Relaxed structures: I4/mmm In(101) on P63/mmc AlTi4N3(0001)

3 cells of In(101) on 4 of AlTi4N3(0001), with [13-1] along [11-20]; the film is strained by +4.0% and +3.4% in the plane and −6.3% along its normal. The learned potential PET-MAD placed the film on the substrate, for up to three pairs of terminations. DFT then relaxed up to 6 Å on each side of the interface, with the rest of the substrate held and the rest of the film rigid, and the same atoms of each slab alone.

The interface (Al4In15N12Ti16), relaxed in r2SCAN+rVV10:
47
Lattice="5.957 0 0 -2.9785 5.1589 0 0 0 35.84" pbc="T T F"
Al 1.485 0.855 7.005
Al 4.464 0.855 7.005
Al -0.004 3.435 7.005
Al 2.975 3.435 7.005
Ti 1.485 2.578 9.226
Ti 4.464 2.578 9.226
Ti -0.004 5.157 9.226
Ti 2.974 5.157 9.226
N -0.004 1.719 10.379
N 2.975 1.719 10.379
N -1.493 4.298 10.379
N 1.486 4.298 10.379
Ti 1.482 0.859 11.575
Ti 4.461 0.859 11.575
Ti -0.007 3.438 11.575
Ti 2.972 3.438 11.575
N 2.973 0 12.817
N 5.95 0 12.817
N 1.484 2.579 12.817
N 4.462 2.581 12.817
Ti -0.006 1.722 14.076
Ti 2.976 1.721 14.079
Ti -1.496 4.303 14.079
Ti 1.48 4.299 14.078
N 4.467 0.84 15.29
N 1.503 0.874 15.288
N -0.025 3.449 15.289
N 2.976 3.44 15.315
Ti 0.034 0.014 16.399
Ti 2.976 0.002 16.439
Ti 4.455 2.543 16.4
Ti 1.456 2.609 16.394
In 2.334 1.678 18.83
In -1.137 3.805 18.83
In 1.746 4.885 18.825
In 0.885 0.08 21.247
In 4.074 1.781 21.236
In 0.98 3.354 21.257
In -0.025 1.706 23.648
In 2.953 3.426 23.648
In -0.025 5.146 23.648
In 1.973 1.683 26.137
In -1.006 3.403 26.137
In 1.973 5.123 26.137
In 3.969 1.679 28.751
In 0.99 3.399 28.751
In -1.988 5.118 28.751

The strained slab of I4/mmm In(101) alone (In15), relaxed in r2SCAN+rVV10:
15
Lattice="5.957 0 0 -2.9785 5.1589 0 0 0 24" pbc="T T F"
In 4.966 0.09 6.992
In 1.988 1.81 6.992
In -0.99 3.529 6.992
In 1.051 0.165 9.584
In 4.029 1.885 9.584
In 1.051 3.604 9.584
In 2.995 0.08 11.999
In 0.017 1.8 11.999
In 2.995 3.519 11.999
In 4.993 0.057 14.488
In 2.014 1.776 14.488
In -0.964 3.496 14.488
In 1.032 0.053 17.102
In 4.01 1.772 17.102
In 1.032 3.492 17.102
